Relaxed surfaces of PtGeSi (F-43m)

Miller indices refer to the conventional cell with roughly a = 5.9 Å. A slab's termination, or an adsorbate's site, needn't be the most stable one. Unless it was free, the lattice is the bulk crystal's, which may come from another functional.

A (111) slab (3 Ge, 3 Pt and 3 Si atoms), relaxed in RPBE with the first 3 atoms held:
9
Lattice="4.2326 0 0 -2.1163 3.6656 0 0 0 22.8598" pbc="T T F"
Ge 0 0 10.566
Pt 0 2.444 11.43
Si 2.116 1.222 12.294
Ge 2.116 1.222 7.114
Pt 0 0 8.054
Si 0 2.444 8.781
Ge 0 2.444 14.012
Pt 2.116 1.222 14.834
Si 0 0 15.577

A (111) slab with H added as an adsorbate (9 Ge, 1 H, 9 Pt and 9 Si atoms), relaxed in RPBE with the first 18 atoms held:
28
Lattice="0 7.3311 0 -6.3489 3.6656 0 0 0 22.8598" pbc="T T F"
Ge -2.116 1.222 5.864
Ge -4.233 4.887 5.864
Ge 0 4.887 5.864
Pt 0 0 6.804
Pt -2.116 3.666 6.804
Pt -4.233 7.331 6.804
Si -4.233 2.444 7.531
Si 0 2.444 7.531
Si -2.116 6.109 7.531
Ge 0 0 9.316
Ge -2.116 3.666 9.316
Ge -4.233 7.331 9.316
Pt -4.233 2.444 10.18
Pt 0 2.444 10.18
Pt -2.116 6.109 10.18
Si -2.116 1.222 11.044
Si -4.233 4.887 11.044
Si 0 4.887 11.044
Ge -4.225 2.439 12.776
Ge 0 2.452 12.776
Ge -2.124 6.105 12.777
Pt -2.113 1.22 13.564
Pt -4.235 4.886 13.564
Pt 0 4.891 13.564
Si 0 0 14.416
Si -2.116 3.665 14.36
Si -4.233 7.331 14.36
H -6.348 3.666 15.924

A (111) slab with H added as an adsorbate (9 Ge, 1 H, 9 Pt and 9 Si atoms), relaxed in RPBE with the first 18 atoms held:
28
Lattice="0 7.3311 0 -6.3489 3.6656 0 0 0 22.8598" pbc="T T F"
Si 0 0 6.033
Si -2.116 3.666 6.033
Si -4.233 7.331 6.033
Pt -2.116 1.222 6.776
Pt -4.233 4.887 6.776
Pt 0 4.887 6.776
Ge -4.233 2.444 7.598
Ge 0 2.444 7.598
Ge -2.116 6.109 7.598
Si -2.116 1.222 9.316
Si -4.233 4.887 9.316
Si 0 4.887 9.316
Pt -4.233 2.444 10.18
Pt 0 2.444 10.18
Pt -2.116 6.109 10.18
Ge 0 0 11.044
Ge -2.116 3.666 11.044
Ge -4.233 7.331 11.044
Si -0.027 2.459 12.825
Si -2.089 6.125 12.825
Si -4.233 9.743 12.825
Pt -6.333 3.675 13.551
Pt -2.132 3.675 13.551
Pt -4.233 7.313 13.551
Ge -2.116 1.222 14.527
Ge -4.233 4.887 14.522
Ge 0 4.887 14.527
H -4.233 4.887 16.097

A (111) slab with CO added as an adsorbate (1 C, 9 Ge, 1 O, 9 Pt and 9 Si atoms), relaxed in RPBE with the first 18 atoms held:
29
Lattice="0 7.3311 0 -6.3489 3.6656 0 0 0 22.8598" pbc="T T F"
Ge -2.116 1.222 5.864
Ge -4.233 4.887 5.864
Ge 0 4.887 5.864
Pt 0 0 6.804
Pt -2.116 3.666 6.804
Pt -4.233 7.331 6.804
Si -4.233 2.444 7.531
Si 0 2.444 7.531
Si -2.116 6.109 7.531
Ge 0 0 9.316
Ge -2.116 3.666 9.316
Ge -4.233 7.331 9.316
Pt -4.233 2.444 10.18
Pt 0 2.444 10.18
Pt -2.116 6.109 10.18
Si -2.116 1.222 11.044
Si -4.233 4.887 11.044
Si 0 4.887 11.044
Ge -4.185 2.415 12.768
Ge -2.164 6.082 12.768
Ge -6.348 6.165 12.768
Pt -2.089 1.207 13.586
Pt -4.259 4.872 13.585
Pt 0 4.918 13.586
Si -0.001 0 14.34
Si -2.116 3.666 14.394
Si -4.233 7.331 14.394
C -6.344 3.667 16.199
O -6.344 3.667 17.359

A (111) slab with CO added as an adsorbate (1 C, 9 Ge, 1 O, 9 Pt and 9 Si atoms), relaxed in RPBE with the first 18 atoms held:
29
Lattice="0 7.3311 0 -6.3489 3.6656 0 0 0 22.8598" pbc="T T F"
Si 0 0 6.033
Si -2.116 3.666 6.033
Si -4.233 7.331 6.033
Pt -2.116 1.222 6.776
Pt -4.233 4.887 6.776
Pt 0 4.887 6.776
Ge -4.233 2.444 7.598
Ge 0 2.444 7.598
Ge -2.116 6.109 7.598
Si -2.116 1.222 9.316
Si -4.233 4.887 9.316
Si 0 4.887 9.316
Pt -4.233 2.444 10.18
Pt 0 2.444 10.18
Pt -2.116 6.109 10.18
Ge 0 0 11.044
Ge -2.116 3.666 11.044
Ge -4.233 7.331 11.044
Si -4.233 2.447 12.817
Si 0 2.447 12.817
Si -2.116 6.112 12.817
Pt 0 0.004 13.553
Pt -2.116 3.67 13.553
Pt -4.233 7.335 13.554
Ge -2.116 1.225 14.51
Ge -4.233 4.89 14.51
Ge 0 4.891 14.51
C -4.233 5.424 19.165
O -4.233 6.321 19.869
